Relaxed structures: Pnma YF3(010) on F-43m CdSe(110)

1 cell of YF3(010) on 1 of CdSe(110), with [001] along [1-10]; the film is strained by −0.4% and −4.1% in the plane and +2.0% along its normal. The learned potential PET-MAD placed the film on the substrate, for up to three pairs of terminations. DFT then relaxed up to 6 Å on each side of the interface, with the rest of the substrate held and the rest of the film rigid, and the same atoms of each slab alone.

The interface (11 Cd, 36 F, 11 Se and 12 Y atoms), relaxed in r2SCAN+rVV10:
70
Lattice="4.3211 0 0 0 6.1109 0 0 0 57.6" pbc="T T F"
Se 2.166 1.693 6.891
Cd 0.005 0.479 7.623
Cd 2.165 3.071 9.116
Se 0.004 4.598 9.285
Cd 0.005 0.041 11.442
Se 2.165 1.574 11.353
Cd 2.161 3.055 13.547
Se 0 4.583 13.547
Cd 0 0 15.708
Se 2.161 1.528 15.708
Cd 2.161 3.055 17.869
Se 0 4.583 17.869
Cd 0 0 20.029
Se 2.161 1.528 20.029
Cd 2.161 3.055 22.19
Se 0 4.583 22.19
Cd 0.009 0.028 24.314
Se 2.17 1.552 24.369
Se 0.007 4.577 26.459
Cd 2.164 3.069 26.563
Cd 0.065 0.331 28.258
Se 2.214 1.651 28.756
F 0.766 5.698 30.571
F 4.192 2.773 30.698
F 3.195 0.51 31.882
Y 1.187 1.444 31.855
F 1.891 3.607 31.943
Y 3.933 4.47 32.014
F 0.943 5.769 33.235
F 4.209 2.643 33.281
F 2.031 1.672 34.107
F 3.118 4.731 34.137
F 4.012 0.758 35.446
Y 3.382 2.905 35.434
F 1.103 3.826 35.424
Y 1.734 5.977 35.426
F 1.999 1.678 36.733
F 3.107 4.734 36.733
F 4.161 2.684 37.612
F 0.947 5.741 37.613
F 3.264 0.545 38.916
Y 1.222 1.455 38.917
F 1.844 3.602 38.915
Y 3.888 4.509 38.916
F 4.163 2.684 40.221
F 0.945 5.739 40.22
F 2 1.678 41.098
F 3.105 4.732 41.097
F 4.002 0.761 42.402
Y 3.38 2.908 42.402
F 1.103 3.816 42.403
Y 1.724 5.964 42.402
F 1.999 1.678 43.706
F 3.107 4.734 43.706
F 4.161 2.684 44.585
F 0.947 5.741 44.586
F 3.264 0.545 45.888
Y 1.219 1.45 45.899
F 1.845 3.599 45.888
Y 3.887 4.505 45.898
F 4.172 2.692 47.212
F 0.936 5.746 47.213
F 2.031 1.681 48.061
F 3.077 4.736 48.061
Y 3.318 2.934 49.402
Y 1.787 5.99 49.401
F 4.066 0.776 49.45
F 1.041 3.831 49.45
F 2.049 1.634 50.698
F 3.057 4.691 50.699

The strained slab of Pnma YF3(010) alone (36 F and 12 Y atoms), relaxed in r2SCAN+rVV10:
48
Lattice="4.3211 0 0 0 6.1109 0 0 0 33.6" pbc="T T F"
F 4.22 2.719 6.786
F 0.897 5.775 6.786
F 3.202 0.524 8.024
F 1.916 3.579 8.023
Y 1.158 1.423 8.073
Y 3.959 4.479 8.073
F 4.198 2.679 9.409
F 0.919 5.735 9.409
F 2.022 1.668 10.25
F 3.1 4.725 10.25
F 4.016 0.764 11.575
Y 3.381 2.913 11.571
F 1.105 3.819 11.577
Y 1.739 5.968 11.571
F 2.007 1.677 12.873
F 3.114 4.733 12.874
F 4.168 2.682 13.752
F 0.954 5.739 13.754
F 3.272 0.544 15.056
Y 1.23 1.454 15.057
F 1.851 3.6 15.056
Y 3.895 4.507 15.056
F 4.17 2.683 16.362
F 0.953 5.738 16.361
F 2.007 1.677 17.239
F 3.112 4.731 17.238
F 4.009 0.76 18.543
Y 3.387 2.906 18.543
F 1.111 3.815 18.543
Y 1.731 5.962 18.543
F 2.007 1.677 19.846
F 3.114 4.733 19.846
F 4.168 2.682 20.725
F 0.954 5.739 20.726
F 3.271 0.543 22.029
Y 1.226 1.448 22.039
F 1.852 3.598 22.029
Y 3.894 4.503 22.038
F 4.179 2.69 23.353
F 0.944 5.744 23.353
F 2.038 1.68 24.202
F 3.084 4.735 24.202
Y 3.325 2.933 25.542
Y 1.795 5.988 25.541
F 4.073 0.775 25.591
F 1.049 3.83 25.591
F 2.056 1.633 26.838
F 3.064 4.689 26.839
